Relaxed structures from a DFT study of AlH3(N(CH3)3) adsorbed on Al/Ni-terminated NiAl(110) precovered with 4.3 CO per nm²

They can include metastable forms and reference structures, such as a clean host or a free molecule. Learned potentials proposed many of the starting structures, and made any amorphous part.

A slab (Al33C7H12NNi32O4), relaxed in rev-vdW-DF2 with the first 32 atoms held:
89
Lattice="9.9787 0 0 -3.3262 9.408 0 0 0 27.5" pbc="T T F"
Ni 0 0 6
Al 2.495 0 6
Ni 4.989 0 6
Al 7.484 0 6
Al -0.832 2.352 6
Ni 1.663 2.352 6
Al 4.158 2.352 6
Ni 6.652 2.352 6
Ni -1.663 4.704 6
Al 0.832 4.704 6
Ni 3.326 4.704 6
Al 5.821 4.704 6
Al -2.495 7.056 6
Ni 0 7.056 6
Al 2.495 7.056 6
Ni 4.989 7.056 6
Al 0.832 1.176 8.037
Ni 3.326 1.176 8.037
Al 5.821 1.176 8.037
Ni 8.316 1.176 8.037
Ni 0 3.528 8.037
Al 2.495 3.528 8.037
Ni 4.989 3.528 8.037
Al 7.484 3.528 8.037
Al -0.832 5.88 8.037
Ni 1.663 5.88 8.037
Al 4.158 5.88 8.037
Ni 6.653 5.88 8.037
Ni -1.663 8.232 8.037
Al 0.832 8.232 8.037
Ni 3.326 8.232 8.037
Al 5.821 8.232 8.037
Ni 4.95 0.011 10.031
Al 7.487 0 10.036
Ni -1.611 4.678 10.043
Al 5.833 4.676 10.049
Al 2.483 7.032 10.049
Al -2.48 7.063 10.04
Ni 4.997 7.05 9.982
Al 2.474 0.001 10.094
Ni 9.972 0.01 10.134
Al -0.824 2.346 10.087
Ni 1.656 2.341 10.121
Ni 6.679 2.338 10.107
Al 4.167 2.366 10.074
Al 0.864 4.71 10.086
Ni 3.345 4.711 10.091
Ni -0.012 7.069 10.072
Ni 6.703 5.856 11.932
Ni 3.339 8.209 11.929
Al 5.796 1.127 12.061
Ni 3.36 1.173 12.123
Al 2.547 3.524 12.072
Al 7.532 3.541 12.078
Al -0.802 5.857 12.076
Al 4.252 5.921 12.088
Ni -1.64 8.107 12.149
Al 5.814 8.146 12.088
Al 0.889 8.216 12.063
Ni 8.222 1.081 12.176
Al 0.735 1.212 12.152
Ni 0.048 3.579 12.204
Ni 5.073 3.567 12.22
Ni 1.784 5.898 12.247
H 3.371 1.506 13.657
H -1.808 7.908 13.703
Al 2.292 0.112 13.929
C 8.093 0.999 13.925
H 0.872 1.022 14.008
C 5.072 3.547 13.974
C -0.039 3.572 13.96
C 1.931 5.936 13.991
O 7.987 0.9 15.081
O 5.071 3.53 15.139
O -0.079 3.581 15.122
O 2.026 5.992 15.152
H 4.786 0.628 15.568
H 1.214 8.26 15.551
N 2.777 0.004 15.876
H 2.939 2.118 16.033
C 0.92 9.201 16.032
H -0.987 7.342 16.067
H 1.318 1.461 16.41
H -2.369 8.437 16.377
C 2.397 1.297 16.52
C -1.29 8.293 16.523
H 1.17 9.153 17.104
H 2.668 1.265 17.587
H -1.062 8.274 17.601

A slab (Al33C7H12NNi32O4), relaxed in rev-vdW-DF2 with the first 32 atoms held:
89
Lattice="9.9787 0 0 -3.3262 9.408 0 0 0 27.5" pbc="T T F"
Ni 0 0 6
Al 2.495 0 6
Ni 4.989 0 6
Al 7.484 0 6
Al -0.832 2.352 6
Ni 1.663 2.352 6
Al 4.158 2.352 6
Ni 6.652 2.352 6
Ni -1.663 4.704 6
Al 0.832 4.704 6
Ni 3.326 4.704 6
Al 5.821 4.704 6
Al -2.495 7.056 6
Ni 0 7.056 6
Al 2.495 7.056 6
Ni 4.989 7.056 6
Al 0.832 1.176 8.037
Ni 3.326 1.176 8.037
Al 5.821 1.176 8.037
Ni 8.316 1.176 8.037
Ni 0 3.528 8.037
Al 2.495 3.528 8.037
Ni 4.989 3.528 8.037
Al 7.484 3.528 8.037
Al -0.832 5.88 8.037
Ni 1.663 5.88 8.037
Al 4.158 5.88 8.037
Ni 6.653 5.88 8.037
Ni -1.663 8.232 8.037
Al 0.832 8.232 8.037
Ni 3.326 8.232 8.037
Al 5.821 8.232 8.037
Ni 4.978 0.003 10.023
Ni 3.356 4.68 10.047
Al 2.515 7.041 10.01
Ni 5.022 7.035 10.048
Ni -0.007 7.066 10.024
Ni 0.005 0.003 10.063
Al 2.493 0.002 10.089
Al 7.505 0.012 10.061
Ni 1.662 2.345 10.064
Al 4.155 2.338 10.092
Al -0.832 2.352 10.102
Ni 6.653 2.356 10.081
Al 0.828 4.68 10.061
Al 5.83 4.697 10.097
Ni 8.312 4.702 10.081
Al -2.483 7.062 10.092
Ni 1.71 5.89 11.942
Ni 3.333 8.184 11.941
Al 5.815 1.115 12.053
Al 0.807 1.192 12.065
Al 2.51 3.534 12.083
Al 7.505 3.513 12.08
Al -0.776 5.905 12.054
Al 4.139 5.892 12.125
Al 0.905 8.18 12.05
Al 5.821 8.216 12.082
Ni 3.331 1.119 12.187
Ni 5.005 3.491 12.202
Ni 6.69 5.878 12.201
Ni -1.606 8.244 12.185
Ni 8.278 1.129 12.253
Ni 0.032 3.578 12.253
H 3.631 1.249 13.716
H -1.619 7.909 13.711
C 8.149 1.059 14.006
C 4.988 3.432 13.961
C 0.054 3.72 14.007
C 6.732 5.916 13.961
Al 2.377 0.08 14.203
H 0.679 6.816 14.792
H 2.108 8.777 14.759
H 1.284 0.841 15.09
O 4.965 3.371 15.121
O 6.776 5.958 15.121
O 8.03 0.996 15.158
O 0.073 3.852 15.159
H 4.997 0.818 15.721
C 0.21 7.176 15.72
N 0.222 8.665 15.738
C 1.636 9.13 15.688
H -0.823 6.809 15.773
H 2.191 8.721 16.549
H 0.779 6.79 16.582
C -0.381 9.126 17.02
H 2.95 0.815 17.055
H -1.418 8.777 17.085
H 0.203 8.723 17.864

A slab (Al33C7H12NNi32O4), relaxed in rev-vdW-DF2 with the first 32 atoms held:
89
Lattice="9.9787 0 0 -3.3262 9.408 0 0 0 27.5" pbc="T T F"
Ni 0 0 6
Al 2.495 0 6
Ni 4.989 0 6
Al 7.484 0 6
Al -0.832 2.352 6
Ni 1.663 2.352 6
Al 4.158 2.352 6
Ni 6.652 2.352 6
Ni -1.663 4.704 6
Al 0.832 4.704 6
Ni 3.326 4.704 6
Al 5.821 4.704 6
Al -2.495 7.056 6
Ni 0 7.056 6
Al 2.495 7.056 6
Ni 4.989 7.056 6
Al 0.832 1.176 8.037
Ni 3.326 1.176 8.037
Al 5.821 1.176 8.037
Ni 8.316 1.176 8.037
Ni 0 3.528 8.037
Al 2.495 3.528 8.037
Ni 4.989 3.528 8.037
Al 7.484 3.528 8.037
Al -0.832 5.88 8.037
Ni 1.663 5.88 8.037
Al 4.158 5.88 8.037
Ni 6.653 5.88 8.037
Ni -1.663 8.232 8.037
Al 0.832 8.232 8.037
Ni 3.326 8.232 8.037
Al 5.821 8.232 8.037
Ni 4.96 0.003 10.038
Al 0.851 4.697 10.045
Ni 3.368 4.696 10.026
Al 2.507 7.046 10.008
Ni 5.006 7.02 10.021
Ni -0.014 7.085 10.03
Al 4.173 9.393 10.048
Ni 0.009 0 10.134
Al 2.484 0.01 10.083
Al -0.82 2.343 10.088
Ni 1.666 2.346 10.127
Ni 6.677 2.331 10.095
Al 4.176 2.356 10.074
Ni -1.637 4.685 10.1
Al 5.849 4.684 10.096
Al 7.483 7.036 10.071
Ni 1.742 5.896 11.949
Ni 3.334 8.152 11.951
Ni 3.391 1.147 12.11
Al 5.829 1.087 12.06
Al 7.551 3.473 12.077
Al 2.562 3.562 12.068
Al -0.745 5.915 12.052
Al 4.172 5.872 12.128
Ni -1.637 8.197 12.1
Al 0.909 8.171 12.088
Al 5.806 8.15 12.069
Ni 8.25 1.062 12.205
Al 0.749 1.245 12.151
Ni 5.065 3.477 12.212
Ni 0.078 3.638 12.197
Ni 6.737 5.812 12.212
H -1.882 8.03 13.648
H 3.544 1.33 13.676
Al 2.283 0.139 13.942
C 0.072 3.745 13.949
C 8.172 1.035 13.958
H 0.945 1.143 14.048
C 5.062 3.415 13.967
C 6.881 5.818 13.962
O 8.104 0.98 15.118
O 5.048 3.371 15.13
O 0.101 3.848 15.108
O 6.984 5.846 15.122
H 1.125 8.031 15.394
H -0.362 7.04 15.509
C 0.186 7.884 15.948
N -0.646 9.119 15.863
H 4.374 0.989 16.005
H -2.474 8.059 16.099
H 2.813 1.766 16.386
H 0.771 0.396 16.499
C 3.404 0.847 16.497
C -1.942 8.896 16.568
H 0.412 7.664 17.004
H 3.559 0.634 17.567
H -1.746 8.657 17.625

A slab (Al33C7H12NNi32O4), relaxed in rev-vdW-DF2 with the first 32 atoms held:
89
Lattice="9.9787 0 0 -3.3262 9.408 0 0 0 27.5" pbc="T T F"
Ni 0 0 6
Al 2.495 0 6
Ni 4.989 0 6
Al 7.484 0 6
Al -0.832 2.352 6
Ni 1.663 2.352 6
Al 4.158 2.352 6
Ni 6.652 2.352 6
Ni -1.663 4.704 6
Al 0.832 4.704 6
Ni 3.326 4.704 6
Al 5.821 4.704 6
Al -2.495 7.056 6
Ni 0 7.056 6
Al 2.495 7.056 6
Ni 4.989 7.056 6
Al 0.832 1.176 8.037
Ni 3.326 1.176 8.037
Al 5.821 1.176 8.037
Ni 8.316 1.176 8.037
Ni 0 3.528 8.037
Al 2.495 3.528 8.037
Ni 4.989 3.528 8.037
Al 7.484 3.528 8.037
Al -0.832 5.88 8.037
Ni 1.663 5.88 8.037
Al 4.158 5.88 8.037
Ni 6.653 5.88 8.037
Ni -1.663 8.232 8.037
Al 0.832 8.232 8.037
Ni 3.326 8.232 8.037
Al 5.821 8.232 8.037
Ni 4.951 0.005 10.023
Al 7.467 0.006 10.046
Al 0.821 4.719 10.044
Ni 3.361 4.7 10.032
Ni 5.004 7.026 10.037
Ni -0.02 7.091 10.027
Al 2.482 7.064 10.007
Al 2.469 0.018 10.095
Ni 9.953 0.013 10.096
Al 4.143 2.346 10.073
Ni 1.641 2.37 10.099
Ni 6.652 2.358 10.13
Al 9.14 2.357 10.086
Al 5.836 4.695 10.087
Ni 8.312 4.701 10.125
Al -2.496 7.07 10.075
Ni 1.656 5.956 11.949
Ni 3.253 8.212 11.95
Al 5.757 1.135 12.07
Al 0.766 1.217 12.075
Ni 4.948 3.543 12.109
Al 7.582 3.464 12.141
Al 2.502 3.618 12.053
Al -0.818 5.949 12.068
Al 4.076 5.934 12.089
Ni 6.608 5.924 12.118
Al 0.824 8.24 12.129
Al 5.74 8.203 12.058
Ni 8.243 1.067 12.198
Ni 3.246 1.23 12.21
Ni 0.084 3.632 12.195
Ni -1.732 8.279 12.209
H 4.803 3.337 13.671
H 6.678 6.146 13.691
C 0.176 3.669 13.947
Al 6.058 4.528 13.949
C 8.251 0.98 13.951
C 3.185 1.363 13.959
H 7.442 3.588 14.019
C -1.803 8.268 13.963
O 8.225 0.896 15.112
O 3.16 1.463 15.119
O 0.25 3.736 15.107
O -1.851 8.249 15.126
H 3.553 4.631 15.629
H 4.256 6.278 15.605
N 5.66 4.707 15.905
H 4.957 2.704 16.066
C 4.301 5.291 16.088
H 6.62 6.593 16.125
H 6.711 2.919 16.367
H 7.682 5.174 16.353
C 5.715 3.351 16.526
C 6.68 5.583 16.545
H 4.085 5.399 17.163
H 5.515 3.437 17.606
H 6.501 5.622 17.632

A slab (Al33C7H12NNi32O4), relaxed in rev-vdW-DF2 with the first 32 atoms held:
89
Lattice="9.9787 0 0 -3.3262 9.408 0 0 0 27.5" pbc="T T F"
Ni 0 0 6
Al 2.495 0 6
Ni 4.989 0 6
Al 7.484 0 6
Al -0.832 2.352 6
Ni 1.663 2.352 6
Al 4.158 2.352 6
Ni 6.652 2.352 6
Ni -1.663 4.704 6
Al 0.832 4.704 6
Ni 3.326 4.704 6
Al 5.821 4.704 6
Al -2.495 7.056 6
Ni 0 7.056 6
Al 2.495 7.056 6
Ni 4.989 7.056 6
Al 0.832 1.176 8.037
Ni 3.326 1.176 8.037
Al 5.821 1.176 8.037
Ni 8.316 1.176 8.037
Ni 0 3.528 8.037
Al 2.495 3.528 8.037
Ni 4.989 3.528 8.037
Al 7.484 3.528 8.037
Al -0.832 5.88 8.037
Ni 1.663 5.88 8.037
Al 4.158 5.88 8.037
Ni 6.653 5.88 8.037
Ni -1.663 8.232 8.037
Al 0.832 8.232 8.037
Ni 3.326 8.232 8.037
Al 5.821 8.232 8.037
Ni 9.949 0.004 10.038
Ni -1.621 4.696 10.025
Al 5.84 4.697 10.045
Al -2.483 7.047 10.008
Ni 0.016 7.02 10.02
Ni 4.975 7.085 10.03
Al -0.817 9.393 10.048
Ni 4.999 0 10.135
Al 7.473 0.011 10.083
Ni 1.688 2.331 10.095
Al 4.17 2.343 10.089
Ni 6.656 2.346 10.128
Al -0.813 2.356 10.074
Al 0.86 4.684 10.096
Ni 3.353 4.685 10.1
Al 2.494 7.036 10.07
Ni 6.732 5.896 11.949
Ni -1.655 8.152 11.951
Al 0.84 1.086 12.06
Ni 8.381 1.148 12.108
Al 2.564 3.472 12.078
Al 7.552 3.563 12.068
Al -0.816 5.871 12.128
Al 4.244 5.915 12.052
Al 0.817 8.149 12.068
Ni 3.351 8.197 12.098
Al 5.898 8.171 12.088
Ni 3.262 1.06 12.205
Al 5.739 1.246 12.153
Ni 0.078 3.476 12.213
Ni 5.069 3.638 12.198
Ni 1.747 5.811 12.213
H 3.085 8.039 13.642
H 8.525 1.342 13.673
Al 7.278 0.133 13.94
C 5.061 3.747 13.95
C 3.184 1.035 13.958
C 0.075 3.413 13.969
C 1.887 5.824 13.963
H 5.941 1.14 14.051
O 3.115 0.981 15.119
O 0.06 3.369 15.131
O 5.089 3.851 15.109
O 1.988 5.858 15.123
H 6.078 7.923 15.35
H 4.551 7.001 15.499
C 5.146 7.82 15.923
N 4.369 9.091 15.852
H 9.447 0.883 15.964
H 2.498 8.116 16.117
H 7.931 1.729 16.379
H 5.83 0.452 16.527
C 8.482 0.784 16.475
C 3.077 8.925 16.58
H 5.383 7.593 16.975
H 8.649 0.56 17.541
H 3.281 8.671 17.633

A slab (Al33C7H12NNi32O4), relaxed in rev-vdW-DF2 with the first 32 atoms held:
89
Lattice="9.9787 0 0 -3.3262 9.408 0 0 0 27.5" pbc="T T F"
Ni 0 0 6
Al 2.495 0 6
Ni 4.989 0 6
Al 7.484 0 6
Al -0.832 2.352 6
Ni 1.663 2.352 6
Al 4.158 2.352 6
Ni 6.652 2.352 6
Ni -1.663 4.704 6
Al 0.832 4.704 6
Ni 3.326 4.704 6
Al 5.821 4.704 6
Al -2.495 7.056 6
Ni 0 7.056 6
Al 2.495 7.056 6
Ni 4.989 7.056 6
Al 0.832 1.176 8.037
Ni 3.326 1.176 8.037
Al 5.821 1.176 8.037
Ni 8.316 1.176 8.037
Ni 0 3.528 8.037
Al 2.495 3.528 8.037
Ni 4.989 3.528 8.037
Al 7.484 3.528 8.037
Al -0.832 5.88 8.037
Ni 1.663 5.88 8.037
Al 4.158 5.88 8.037
Ni 6.653 5.88 8.037
Ni -1.663 8.232 8.037
Al 0.832 8.232 8.037
Ni 3.326 8.232 8.037
Al 5.821 8.232 8.037
Al 7.505 0.007 10.041
Ni 1.651 2.361 9.998
Al 4.175 2.362 10.046
Al 2.495 7.034 10.041
Ni 5.006 7.044 9.99
Al -0.835 9.388 10.046
Ni 1.669 9.404 10.002
Al 9.126 2.32 10.063
Ni -1.657 4.7 10.097
Al 0.855 4.735 10.063
Ni 3.337 4.697 10.131
Al 5.814 4.663 10.054
Al -2.458 7.077 10.054
Ni -3.316 9.401 10.131
Ni 6.668 2.351 10.176
Ni 0.006 7.042 10.176
Ni 3.336 1.169 11.926
Ni 0.011 3.52 11.931
Ni 6.677 5.863 11.89
Ni 3.359 8.209 11.923
Al 5.801 1.098 12.101
Al 0.864 1.241 12.09
Al 2.445 3.475 12.09
Al 4.256 5.903 12.09
Al 5.832 8.132 12.09
Al 0.899 8.277 12.101
Ni 8.336 1.062 12.173
Ni 4.949 3.481 12.185
Al 7.504 3.514 12.221
Al -0.812 5.866 12.221
Ni 1.778 5.899 12.173
Ni -1.632 8.286 12.185
C 8.336 0.873 13.919
C 4.765 3.362 13.925
C 1.955 5.961 13.919
C -1.581 8.499 13.925
H 7.566 3.58 14.001
H -0.854 5.786 14.001
Al -0.865 4.14 14.416
O 8.323 0.738 15.074
H 0.299 3.317 15.126
O 4.638 3.263 15.078
O 2.078 6.019 15.074
O -1.53 8.651 15.078
H 6.287 5.044 15.481
H 7.319 6.503 15.481
C 7.044 5.603 16.041
N 8.243 4.755 16.237
H 7.096 2.986 16.442
H -0.45 6.427 16.442
C 7.872 3.534 16.992
C -0.708 5.513 16.992
H 6.625 5.9 17.018
H 8.755 2.893 17.106
H 0.191 4.894 17.105
H 7.483 3.81 17.987
H -1.097 5.787 17.987

A slab (Al33C7H12NNi32O4), relaxed in rev-vdW-DF2 with the first 32 atoms held:
89
Lattice="9.9787 0 0 -3.3262 9.408 0 0 0 27.5" pbc="T T F"
Ni 0 0 6
Al 2.495 0 6
Ni 4.989 0 6
Al 7.484 0 6
Al -0.832 2.352 6
Ni 1.663 2.352 6
Al 4.158 2.352 6
Ni 6.652 2.352 6
Ni -1.663 4.704 6
Al 0.832 4.704 6
Ni 3.326 4.704 6
Al 5.821 4.704 6
Al -2.495 7.056 6
Ni 0 7.056 6
Al 2.495 7.056 6
Ni 4.989 7.056 6
Al 0.832 1.176 8.037
Ni 3.326 1.176 8.037
Al 5.821 1.176 8.037
Ni 8.316 1.176 8.037
Ni 0 3.528 8.037
Al 2.495 3.528 8.037
Ni 4.989 3.528 8.037
Al 7.484 3.528 8.037
Al -0.832 5.88 8.037
Ni 1.663 5.88 8.037
Al 4.158 5.88 8.037
Ni 6.653 5.88 8.037
Ni -1.663 8.232 8.037
Al 0.832 8.232 8.037
Ni 3.326 8.232 8.037
Al 5.821 8.232 8.037
Ni 4.988 0.002 10.01
Ni 1.661 2.354 10.011
Ni 8.313 4.706 10.008
Ni 4.988 7.057 10.01
Al 7.499 0.025 10.065
Ni 9.977 0.002 10.135
Al 9.13 2.332 10.064
Al 4.172 2.375 10.065
Ni 6.65 2.353 10.134
Al 0.844 4.728 10.062
Ni 3.323 4.705 10.133
Al 5.802 4.682 10.063
Al 2.477 7.036 10.061
Al -2.481 7.081 10.063
Ni -0.003 7.058 10.134
Al -0.849 9.389 10.064
Ni 3.324 1.18 11.94
Ni 0 3.531 11.939
Ni 6.648 5.882 11.934
Ni 3.323 8.234 11.936
Al 5.786 1.13 12.115
Al 0.863 1.224 12.11
Al 2.459 3.486 12.112
Al 7.514 3.578 12.108
Al -0.87 5.833 12.11
Al 4.187 5.928 12.109
Al 5.782 8.188 12.113
Al 0.859 8.283 12.109
Ni 8.313 1.182 12.22
Ni 4.985 3.528 12.22
Ni 1.657 5.886 12.209
Ni -1.667 8.232 12.215
C 8.324 1.228 13.986
C 4.987 3.526 13.986
C 1.655 5.897 13.97
C -1.674 8.184 13.982
O 8.34 1.267 15.14
O 4.98 3.52 15.141
O 1.643 5.894 15.127
O -1.678 8.154 15.137
H 1.57 3.145 15.566
H 0.977 1.525 16.085
H 2.732 1.87 16.08
C 1.737 2.298 16.259
H 0.182 4.249 17.253
H 2.593 4.631 17.321
H -0.469 2.625 17.674
N 1.642 2.75 17.663
H 3.685 3.275 17.777
C 0.313 3.362 17.897
C 2.707 3.737 17.958
H 0.702 0.173 18.319
H 3.382 0.713 18.555
Al 1.863 1.118 18.921
H 0.236 3.657 18.949
H 2.641 4.031 19.012
H 1.609 1.821 20.34

A slab (Al32C4Ni32O4), relaxed in rev-vdW-DF2 with the first 32 atoms held:
72
Lattice="9.9787 0 0 -3.3262 9.408 0 0 0 27.5" pbc="T T F"
Ni 0 0 6
Al 2.495 0 6
Ni 4.989 0 6
Al 7.484 0 6
Al -0.832 2.352 6
Ni 1.663 2.352 6
Al 4.158 2.352 6
Ni 6.652 2.352 6
Ni -1.663 4.704 6
Al 0.832 4.704 6
Ni 3.326 4.704 6
Al 5.821 4.704 6
Al -2.495 7.056 6
Ni 0 7.056 6
Al 2.495 7.056 6
Ni 4.989 7.056 6
Al 0.832 1.176 8.037
Ni 3.326 1.176 8.037
Al 5.821 1.176 8.037
Ni 8.316 1.176 8.037
Ni 0 3.528 8.037
Al 2.495 3.528 8.037
Ni 4.989 3.528 8.037
Al 7.484 3.528 8.037
Al -0.832 5.88 8.037
Ni 1.663 5.88 8.037
Al 4.158 5.88 8.037
Ni 6.653 5.88 8.037
Ni -1.663 8.232 8.037
Al 0.832 8.232 8.037
Ni 3.326 8.232 8.037
Al 5.821 8.232 8.037
Al 2.483 0.009 10.022
Al 2.506 7.048 10.022
Ni 0.015 7.079 10.013
Ni 1.647 9.386 10.014
Al 7.486 0.005 10.065
Ni 9.958 0.028 10.055
Ni 6.642 2.339 10.114
Ni 1.631 2.363 10.056
Al 4.16 2.356 10.065
Al 9.133 2.363 10.109
Ni -1.653 4.72 10.112
Al 0.829 4.701 10.064
Ni 3.358 4.694 10.055
Al 5.834 4.696 10.109
Ni 5.01 7.031 10.056
Al 7.481 7.054 10.064
Ni 3.279 1.138 11.95
Ni 1.709 5.92 11.95
Ni 3.304 8.177 11.95
Ni -1.643 8.29 11.95
Al 5.755 1.087 12.082
Al 0.84 1.17 12.138
Al 2.496 3.529 12.077
Al 7.484 3.532 12.085
Al 4.147 5.888 12.137
Al -0.769 5.971 12.081
Al 5.819 8.236 12.078
Ni 8.245 1.151 12.212
Ni 4.984 3.457 12.211
Ni 0.007 3.603 12.211
Ni 6.718 5.915 12.21
Al 0.831 8.233 12.207
C 8.128 1.119 13.975
C 4.985 3.34 13.974
C 0.024 3.732 13.973
C 6.829 5.978 13.973
O 8.046 1.09 15.127
O 4.979 3.257 15.127
O 0.044 3.825 15.124
O 6.907 6.031 15.124
